Computed properties of NaBaAlH6 (F-43m)

This crystal was built from NaSrAlH6 (F-43m; itself a constructed crystal) by replacing Sr by Ba.

We optimised the atoms and lattice with plane-wave r2SCAN in our DFT code, keeping the symmetry. We then ran the hybrid HSE06 (our DFT code) on the result. For comparison we relaxed it with PBEsol (our DFT code).

Computing times, on virtual CPUs of a shared AMD EPYC server
Method | k-points | One run
r2SCAN (our DFT code) | 6×6×6 | 18 s on 1 CPU
PBEsol (our DFT code) | 6×6×6 | 13 s on 1 CPU
rSCAN (GPAW) | 6×6×6 | not given
DD-r2SCANH (VASP) | 4×4×4 | not given
HSE06 (our DFT code) | 3×3×3 | 16 s on 1 CPU
RPA@r2SCAN (VASP) | n/a | not given
One run is the wall time to compute the 9-atom cell from scratch, at fixed geometry with those k-points, plus any analysis of its bands, orbitals and charges, which differs between methods. One run of DD-r2SCANH (VASP) leaves out the run for its permittivity. Semilocal runs correct the energies, forces and stresses of HSE06 (our DFT code) for a coarse k-mesh, and a single run's time leaves them out. The RPA's time for a cell covers about twenty starts of its program, on the primitive cell and several k-meshes, which count as one run.

The HSE06 k-mesh is coarse, which can put its gap about 0.05 eV off.

The crystal is cubic (F-43m). Its primitive cell in JSON:
{"lattice_angstrom": [[3.8444, -2.7184, -2.7184], [0.0, 0.0, -5.4368], [3.8444, 2.7184, -2.7184]], "species": ["H", "H", "H", "H", "H", "H", "Na", "Al", "Ba"], "fractional": [[0.9765, 0.5235, 0.5235], [0.9765, 0.9765, 0.5235], [0.5235, 0.9765, 0.9765], [0.5235, 0.5235, 0.9765], [0.5235, 0.9765, 0.5235], [0.9765, 0.5235, 0.9765], [0.0, 0.0, 0.0], [0.75, 0.75, 0.75], [0.5, 0.5, 0.5]]}

Al has 6 H at 1.74 Å.

At 0 K, r2SCAN finds no imaginary vibration at the zone centre. The RPA's numerical error is about 5 meV per atom in a crystal with a clear gap and 15 in one without, or at times three times that, so it doesn't resolve smaller differences. In RPA@r2SCAN (VASP), at the r2SCAN geometry, this crystal's formation energy from the elements is −0.405 eV/atom.

Property | r2SCAN | HSE06 | PBEsol
Band gap (eV) | 3.34 | 3.80 | 2.55
Formation energy (eV/atom) | −0.405 | n/a | −0.354
Volume per atom (Å³) | 12.63 | n/a | 12.08
Mean static permittivity | 13.6 | n/a | 12.1
Bulk modulus (GPa) | n/a | n/a | 34
Harmonic-mean electron mass (m_e) | 0.422 | 0.412 | 0.408

In r2SCAN the gap is indirect; the valence edge is mainly H s; the conduction edge is mainly Al s. The hybrid DD-r2SCANH in the program VASP disagrees on the band gap, giving 4.97 eV. The cohesive energies that follow leave out zero-point motion and spin-orbit coupling. Auxiliary-field quantum Monte Carlo (AFQMC, in our DFT code with VASP) gives a cohesive energy of 2.70 ± 0.05 eV/atom at the r2SCAN geometry, while PBEsol gives 2.68, r2SCAN gives 2.70, Hartree-Fock gives 1.97 and the RPA on Hartree-Fock's orbitals gives 2.55.